Relaxed structures: Fm-3m CaS(100) on C2/m Sb2AsS2(20-1)

8 cells of CaS(100) on 3 of Sb2AsS2(20-1), with [010] along [010]; the film is strained by +4.1% and +0.6% in the plane and −0.6% along its normal. The learned potential PET-MAD placed the film on the substrate, for up to three pairs of terminations. DFT then relaxed up to 6 Å on each side of the interface, with the rest of the substrate held and the rest of the film rigid, and the same atoms of each slab alone.

The strained slab of Fm-3m CaS(100) alone (56 Ca and 56 S atoms), relaxed in r2SCAN+rVV10:
112
Lattice="-11.8304 0 0 -5.9152 -11.4368 0 0 0 30.24" pbc="T T F"
S -15.74 -10.557 6.639
S -9.825 -10.556 6.64
S -12.782 -7.698 6.641
S -6.868 -7.698 6.641
S -9.825 -4.838 6.639
S -3.91 -4.839 6.639
S -12.784 -1.979 6.641
S -6.866 -1.979 6.641
Ca -12.78 -10.559 6.727
Ca -6.871 -10.559 6.727
Ca -15.741 -7.702 6.727
Ca -9.825 -7.697 6.727
Ca -12.784 -4.841 6.727
Ca -6.865 -4.84 6.727
Ca -9.823 -1.979 6.727
Ca -3.909 -1.981 6.728
Ca -15.739 -10.558 9.458
S -12.784 -10.556 9.491
Ca -9.824 -10.558 9.46
S -6.87 -10.556 9.491
S -15.742 -7.698 9.49
Ca -12.784 -7.698 9.459
S -9.827 -7.697 9.489
Ca -6.868 -7.699 9.459
S -12.785 -4.838 9.491
Ca -9.825 -4.839 9.458
S -6.869 -4.838 9.491
Ca -3.911 -4.84 9.459
Ca -12.782 -1.98 9.459
S -9.827 -1.979 9.49
Ca -6.868 -1.98 9.459
S -3.912 -1.979 9.49
S -15.742 -10.557 12.297
Ca -12.785 -10.557 12.297
S -9.827 -10.557 12.297
Ca -6.87 -10.557 12.297
Ca -15.742 -7.698 12.297
S -12.785 -7.698 12.297
Ca -9.827 -7.698 12.297
S -6.87 -7.698 12.297
Ca -12.785 -4.838 12.297
S -9.827 -4.838 12.297
Ca -6.87 -4.838 12.297
S -3.912 -4.838 12.297
S -12.785 -1.979 12.297
Ca -9.827 -1.979 12.297
S -6.87 -1.979 12.297
Ca -3.912 -1.979 12.297
Ca -15.742 -10.557 15.121
S -12.785 -10.557 15.121
Ca -9.827 -10.557 15.121
S -6.87 -10.557 15.121
S -15.742 -7.698 15.121
Ca -12.785 -7.698 15.121
S -9.827 -7.698 15.121
Ca -6.87 -7.698 15.121
S -12.785 -4.838 15.121
Ca -9.827 -4.838 15.121
S -6.87 -4.838 15.121
Ca -3.912 -4.838 15.121
Ca -12.785 -1.979 15.121
S -9.827 -1.979 15.121
Ca -6.87 -1.979 15.121
S -3.912 -1.979 15.121
S -15.742 -10.557 17.946
Ca -12.785 -10.557 17.946
S -9.827 -10.557 17.946
Ca -6.87 -10.557 17.946
Ca -15.742 -7.698 17.946
S -12.785 -7.698 17.946
Ca -9.827 -7.698 17.946
S -6.87 -7.698 17.946
Ca -12.785 -4.838 17.946
S -9.827 -4.838 17.946
Ca -6.87 -4.838 17.946
S -3.912 -4.838 17.946
S -12.785 -1.979 17.946
Ca -9.827 -1.979 17.946
S -6.87 -1.979 17.946
Ca -3.912 -1.979 17.946
S -12.785 -10.556 20.749
S -6.87 -10.556 20.749
S -15.743 -7.697 20.749
S -9.828 -7.697 20.749
S -12.785 -4.838 20.749
S -6.87 -4.838 20.749
S -9.828 -1.978 20.749
S -3.912 -1.978 20.749
Ca -15.736 -10.556 20.784
Ca -9.821 -10.556 20.784
Ca -12.779 -7.697 20.784
Ca -6.864 -7.697 20.784
Ca -9.821 -4.838 20.784
Ca -3.906 -4.838 20.784
Ca -12.779 -1.979 20.784
Ca -6.864 -1.979 20.784
Ca -12.78 -10.558 23.516
Ca -6.865 -10.558 23.516
Ca -15.738 -7.699 23.516
Ca -9.823 -7.699 23.516
Ca -12.78 -4.839 23.516
Ca -6.865 -4.839 23.516
Ca -9.823 -1.98 23.516
Ca -3.908 -1.98 23.516
S -15.739 -10.556 23.601
S -9.824 -10.556 23.601
S -12.781 -7.697 23.601
S -6.866 -7.697 23.601
S -9.824 -4.838 23.601
S -3.909 -4.838 23.601
S -12.781 -1.979 23.601
S -6.866 -1.979 23.601
